Relaxed point defects in AgCdGaTe3 (Cm)

Each is one defect in a periodic cell, named by the atoms that it adds and removes. Nearby atoms may have rearranged, and its site needn't be the most stable one. Unless it was free, the lattice is the bulk crystal's, which may come from another functional.

Ga in place of one Ag atom (Ag7Cd8Ga9Te24, charge +2), relaxed in r2SCAN+rVV10:
48
Lattice="2.7616 8.8544 -5.807 2.7616 -8.8544 -5.807 -12.0628 0 -5.7218" pbc="T T T"
Te -3.276 -2.244 -13.979
Te -3.278 2.234 -13.986
Ga -5.84 -2.149 -13.649
Ga -5.84 2.146 -13.649
Te -6.611 -4.347 -12.264
Te -6.609 4.343 -12.262
Te -6.604 -0.002 -12.234
Ag -1.87 -2.209 -11.588
Ga 5.502 -0.001 -11.591
Ag -1.874 2.212 -11.598
Ag -9.278 -0.001 -11.544
Te -9.938 -6.676 -10.149
Te -2.572 -4.411 -10.123
Te -9.974 -2.232 -10.107
Te -2.555 0.003 -10.129
Te -9.968 2.232 -10.107
Te -2.571 4.408 -10.122
Te -9.936 6.676 -10.148
Cd 2.031 -2.176 -9.775
Cd 2.029 2.166 -9.774
Cd -5.328 -4.353 -9.701
Cd -5.306 -0.003 -9.679
Cd -5.326 4.346 -9.699
Te 1.32 -4.402 -8.209
Te 1.326 -0.005 -8.166
Te 1.321 4.397 -8.211
Te -6.137 -2.181 -8.096
Te -6.135 2.177 -8.094
Ga -1.284 -4.389 -7.898
Ga -8.729 -2.304 -7.863
Ga -1.285 -0.002 -7.889
Ga -8.726 2.301 -7.861
Ga -1.283 4.381 -7.897
Te -1.969 -6.616 -6.485
Te -1.97 -2.197 -6.456
Te -1.964 2.191 -6.451
Te -1.968 6.611 -6.485
Te -9.462 -0.004 -6.39
Ag 2.786 -4.421 -5.879
Ag 2.787 4.424 -5.882
Ag -4.635 -2.238 -5.775
Ag -4.629 2.237 -5.775
Te -5.25 0 -4.313
Cd -0.661 -2.261 -3.945
Cd -8.02 -0.007 -3.858
Cd -0.654 2.255 -3.939
Te -1.402 -0.003 -2.294
Ga -4.089 -0.002 -2.009

Ga in place of one Cd atom (Ag8Cd7Ga9Te24, charge +1), relaxed in r2SCAN+rVV10:
48
Lattice="2.7616 8.8544 -5.807 2.7616 -8.8544 -5.807 -12.0628 0 -5.7218" pbc="T T T"
Te -3.297 -2.124 -14.054
Te -3.299 2.109 -14.059
Ga -5.942 -2.158 -13.704
Ga -5.944 2.154 -13.705
Te -6.581 -4.366 -12.246
Te -6.61 -0.002 -12.229
Te -6.582 4.359 -12.245
Ag -1.886 -2.178 -11.645
Ag -1.888 2.187 -11.65
Ag -9.257 -4.367 -11.538
Ag -9.258 4.372 -11.535
Te -2.519 -4.409 -10.153
Te -2.525 4.411 -10.152
Te -2.562 0.004 -10.122
Te -9.973 -2.18 -10.023
Te -9.973 2.181 -10.025
Cd -5.271 -4.431 -9.729
Cd 2.095 -2.214 -9.745
Cd -5.317 -0.007 -9.686
Cd 2.092 2.215 -9.743
Cd -5.277 4.414 -9.725
Te 1.325 -4.407 -8.163
Te 1.318 0 -8.19
Te 1.322 4.406 -8.159
Te -6.08 -2.244 -8.143
Te -6.081 2.229 -8.138
Ga -1.273 -4.401 -7.887
Ga -1.276 -0.001 -7.88
Ga -1.277 4.4 -7.887
Ga -8.666 -2.262 -7.804
Ga -8.668 2.254 -7.806
Te -1.968 -6.618 -6.469
Te -1.981 -2.198 -6.453
Te -1.982 2.196 -6.453
Te -1.969 6.618 -6.467
Te -9.298 -0.003 -6.3
Ag -4.661 -2.179 -5.772
Ag -12.023 0.002 -5.786
Ag 2.772 0.001 -5.84
Ag -4.66 2.177 -5.765
Te 2.097 -6.628 -4.413
Te 2.099 6.632 -4.412
Te -5.475 -0.002 -4.264
Cd -0.688 -2.236 -3.921
Ga -8.097 -0.009 -3.882
Cd -0.687 2.234 -3.922
Te -1.494 0 -2.397
Ga -4.085 -0.001 -2.022

Cd in place of one Ag atom (Ag15Cd17Ga16Te48, charge +1), relaxed in r2SCAN+rVV10:
96
Lattice="5.5232 8.8544 -11.6139 -5.5232 8.8544 11.6139 12.0628 8.8544 5.7218" pbc="T T T"
Te 8.749 11.072 -8.225
Ga 6.174 11.054 -7.882
Te 12.859 15.48 -6.563
Te 5.459 8.848 -6.504
Te 5.46 13.271 -6.518
Cd 17.56 17.708 -5.869
Ag 2.779 8.848 -5.813
Ag 2.778 13.267 -5.823
Te 2.092 6.636 -4.355
Te 2.093 11.062 -4.358
Te 9.504 13.277 -4.397
Cd 6.754 8.85 -3.954
Cd 6.742 13.274 -3.968
Cd 14.084 15.493 -4.011
Te 13.376 13.271 -2.464
Te 13.378 17.704 -2.454
Te 5.97 6.638 -2.421
Te 5.969 11.064 -2.424
Te 5.967 15.492 -2.421
Ga 10.782 13.283 -2.163
Ga 10.779 17.706 -2.16
Ga 3.38 6.657 -2.127
Ga 3.379 11.045 -2.13
Ga 3.379 15.436 -2.141
Te 10.106 11.065 -0.757
Te 10.118 15.493 -0.751
Te 10.114 19.917 -0.75
Te 2.712 4.445 -0.71
Te 2.694 8.852 -0.709
Te 2.713 13.255 -0.711
Te 2.745 17.703 -0.709
Ag 7.428 11.068 -0.059
Ag 7.442 15.488 -0.06
Ag 0.038 4.468 -0.048
Ag 0.014 8.85 -0.018
Ag 0.036 13.231 -0.049
Te 6.749 8.851 1.409
Te 6.748 13.28 1.404
Te 6.756 17.702 1.402
Te -0.682 2.285 1.487
Te -0.675 6.641 1.451
Te -0.674 11.057 1.453
Te -0.686 15.418 1.48
Cd 3.99 4.439 1.837
Cd 3.977 8.85 1.83
Cd 11.403 11.117 1.765
Cd 3.99 13.257 1.835
Cd 11.391 15.502 1.792
Cd 11.393 19.902 1.79
Cd 4.013 17.699 1.879
Te 10.593 8.85 3.287
Te 10.611 13.288 3.339
Te 10.615 17.702 3.345
Te 10.613 22.116 3.336
Te 3.209 6.641 3.385
Te 3.211 11.057 3.387
Te 3.222 15.475 3.388
Ga 8.019 13.291 3.639
Ga 8.026 17.705 3.645
Ga 8.021 22.119 3.637
Ga 0.618 6.635 3.678
Ga 7.975 8.85 3.667
Ga 0.619 11.061 3.68
Ga 0.646 15.493 3.73
Te -0.05 8.848 5.092
Te 7.342 11.073 5.054
Te -0.065 13.279 5.099
Te 7.35 15.495 5.056
Te 7.356 19.916 5.056
Ag 4.66 6.637 5.755
Ag -2.728 8.849 5.774
Ag 4.665 11.064 5.754
Ag -2.751 13.284 5.793
Ag 4.678 15.49 5.76
Ag 4.685 19.923 5.76
Te -3.42 6.638 7.242
Te 3.985 8.851 7.217
Te -3.423 11.057 7.244
Te 3.982 13.276 7.218
Te 3.987 17.707 7.211
Cd 1.221 8.849 7.638
Cd 8.567 11.061 7.606
Cd 1.22 13.281 7.648
Cd 8.622 15.496 7.598
Cd 8.623 19.912 7.6
Te 7.854 13.284 9.149
Te 7.852 17.703 9.149
Te 0.443 11.061 9.193
Ga 5.262 17.706 9.447
Ga -2.145 11.118 9.474
Ga 5.259 13.273 9.452
Te 4.587 15.492 10.858
Ag 1.914 11.065 11.557
Ag 1.909 15.492 11.557
Te 1.225 13.278 13.017
Cd 5.883 15.436 13.381

Ag in place of one Cd atom (Ag17Cd15Ga16Te48, charge -1), relaxed in r2SCAN+rVV10:
96
Lattice="5.5232 8.8544 -11.6139 -5.5232 8.8544 11.6139 12.0628 8.8544 5.7218" pbc="T T T"
Te 8.74 10.982 -8.251
Ga 6.187 11.074 -7.926
Te 12.873 15.491 -6.553
Te 5.469 8.848 -6.531
Te 5.453 13.283 -6.516
Ag 2.795 8.848 -5.824
Te 2.088 11.059 -4.352
Te 9.499 13.27 -4.396
Te 2.088 6.64 -4.348
Cd 6.733 8.851 -3.991
Cd 6.728 13.296 -3.974
Cd 14.17 15.492 -4.011
Te 13.375 13.277 -2.468
Te 13.374 17.703 -2.462
Te 5.968 6.638 -2.429
Te 5.966 11.066 -2.431
Te 5.96 15.498 -2.411
Ga 10.781 13.285 -2.162
Ga 10.779 17.706 -2.16
Ga 3.372 6.619 -2.111
Ga 3.371 11.082 -2.114
Ga 3.356 15.55 -2.109
Te 2.714 4.4 -0.703
Te 2.699 8.851 -0.711
Te 10.111 11.067 -0.746
Te 2.712 13.3 -0.706
Te 10.105 15.494 -0.747
Te 2.726 17.706 -0.666
Te 10.1 19.916 -0.747
Ag 7.424 11.073 -0.052
Ag 0.032 4.413 -0.013
Ag 0.014 8.855 -0.003
Ag 0.03 13.293 -0.014
Ag 7.424 15.531 -0.03
Ag 7.417 19.884 -0.03
Te 6.737 8.849 1.409
Te 6.729 13.287 1.411
Te 6.67 17.706 1.42
Te -0.66 2.205 1.465
Te -0.669 6.631 1.455
Te -0.669 11.076 1.456
Te -0.656 15.502 1.46
Cd 3.965 8.848 1.845
Cd 11.398 11.062 1.8
Cd 11.381 15.499 1.799
Ag 3.952 17.693 1.8
Cd 11.381 19.909 1.797
Cd 3.953 4.352 1.88
Cd 3.955 13.34 1.875
Te 10.613 8.849 3.348
Te 10.613 13.278 3.345
Te 10.612 22.129 3.344
Te 3.2 6.621 3.378
Te 3.203 11.074 3.38
Te 3.217 15.558 3.366
Te 10.617 17.704 3.354
Ga 8.02 8.851 3.645
Ga 8.015 13.287 3.642
Ga 8.009 17.706 3.579
Ga 8.014 22.123 3.644
Ga 0.61 6.635 3.695
Ga 0.612 11.068 3.694
Ga 0.664 15.478 3.685
Te 7.346 15.499 5.045
Te 7.346 19.911 5.047
Te -0.06 8.852 5.101
Te 7.351 11.066 5.06
Te -0.073 13.272 5.098
Ag 4.649 15.489 5.721
Ag 4.648 19.923 5.718
Ag -2.751 4.42 5.792
Ag 4.662 6.633 5.751
Ag -2.741 8.851 5.794
Ag 4.665 11.071 5.751
Ag -2.752 13.283 5.794
Te 3.974 8.852 7.218
Te 3.976 13.285 7.219
Te 3.983 17.706 7.211
Te -3.43 6.634 7.252
Te -3.43 11.066 7.253
Cd 8.642 11.061 7.603
Cd 1.205 13.263 7.639
Cd 8.621 15.489 7.587
Cd 8.622 19.918 7.589
Cd 1.205 8.851 7.657
Te 7.849 13.276 9.145
Te 7.853 17.703 9.145
Te 0.437 11.061 9.2
Ga 5.257 17.706 9.448
Ga -2.166 11.008 9.505
Ga 5.256 13.271 9.454
Te 4.588 15.49 10.868
Ag -5.472 8.858 11.594
Ag 1.902 15.481 11.563
Te 1.203 13.27 13.029
Cd 5.874 15.492 13.414

One Ag vacancy (Ag15Cd16Ga16Te48, charge -1), relaxed in r2SCAN+rVV10:
95
Lattice="5.5232 8.8544 -11.6139 -5.5232 8.8544 11.6139 12.0628 8.8544 5.7218" pbc="T T T"
Te 8.703 11.047 -8.237
Ga 6.089 11.062 -7.999
Te 5.461 8.857 -6.517
Te 5.443 13.273 -6.541
Te 12.867 15.506 -6.545
Ag 10.161 11.067 -5.872
Ag 2.781 8.856 -5.826
Te 9.481 13.277 -4.381
Te 2.077 6.649 -4.344
Te 2.075 11.063 -4.345
Cd 6.706 8.858 -3.971
Cd 6.702 13.286 -3.973
Cd 14.28 15.5 -4.037
Te 13.383 13.308 -2.484
Te 13.376 17.708 -2.482
Te 5.945 6.642 -2.41
Te 5.946 11.074 -2.409
Te 5.921 15.505 -2.419
Ga 10.787 13.283 -2.154
Ga 10.79 17.712 -2.159
Ga 3.348 6.618 -2.099
Ga 3.348 11.098 -2.1
Ga 3.321 15.575 -2.088
Te 2.647 4.405 -0.703
Te 2.684 8.858 -0.699
Te 10.127 11.064 -0.723
Te 2.649 13.313 -0.704
Te 10.101 15.497 -0.741
Te 2.458 17.714 -0.721
Te 10.096 19.927 -0.744
Ag 7.434 11.071 -0.052
Ag 7.407 15.503 -0.059
Te -0.584 1.917 1.346
Te -0.669 6.598 1.432
Te 6.759 8.856 1.418
Te -0.669 11.118 1.433
Te 6.724 13.284 1.414
Te -0.587 15.793 1.35
Te 6.678 17.713 1.401
Cd 3.871 17.712 1.729
Cd 3.947 4.405 1.831
Cd 3.986 8.858 1.846
Cd 3.948 13.31 1.83
Cd 11.371 15.476 1.816
Cd 11.367 19.944 1.814
Cd 11.351 10.957 1.875
Te 10.578 17.71 3.342
Te 3.193 6.636 3.385
Te 3.196 11.081 3.385
Te 10.604 13.257 3.359
Te 3.178 15.522 3.375
Te 10.605 22.163 3.36
Ga 8.084 8.856 3.637
Te 10.671 8.855 3.587
Ga 0.564 15.505 3.617
Ga 7.975 17.712 3.633
Ga 0.595 6.639 3.683
Ga 0.596 11.076 3.683
Ga 8.011 13.267 3.653
Ga 8.011 22.155 3.652
Te -0.086 8.858 5.093
Te 7.347 11.061 5.07
Te -0.08 13.294 5.075
Te 7.327 15.494 5.056
Te 7.33 19.929 5.058
Ag 4.635 15.501 5.739
Ag 12.051 17.714 5.729
Ag 4.659 6.64 5.762
Ag 4.662 11.076 5.76
Ag 12.007 13.127 5.805
Ag 12.012 22.299 5.803
Te 3.959 8.858 7.229
Te 3.957 13.29 7.232
Te 3.96 17.71 7.233
Cd 8.76 11.063 7.578
Cd 1.178 13.286 7.64
Cd 8.624 15.488 7.599
Cd 8.625 19.93 7.601
Cd 1.188 8.858 7.652
Te 7.861 13.256 9.129
Te 7.847 17.708 9.14
Te 0.395 11.067 9.192
Ga -2.205 11 9.525
Ga 5.264 13.284 9.459
Ga 5.253 17.71 9.46
Te 4.605 15.502 10.891
Ag 9.303 13.284 11.52
Ag 9.291 17.715 11.527
Ag 9.303 22.139 11.518
Ag 1.88 11.068 11.552
Ag 1.911 15.498 11.56
Te 1.2 13.284 13.028
Te 8.6 15.494 12.99
Te 8.597 19.932 12.99
Cd 5.831 15.607 13.488
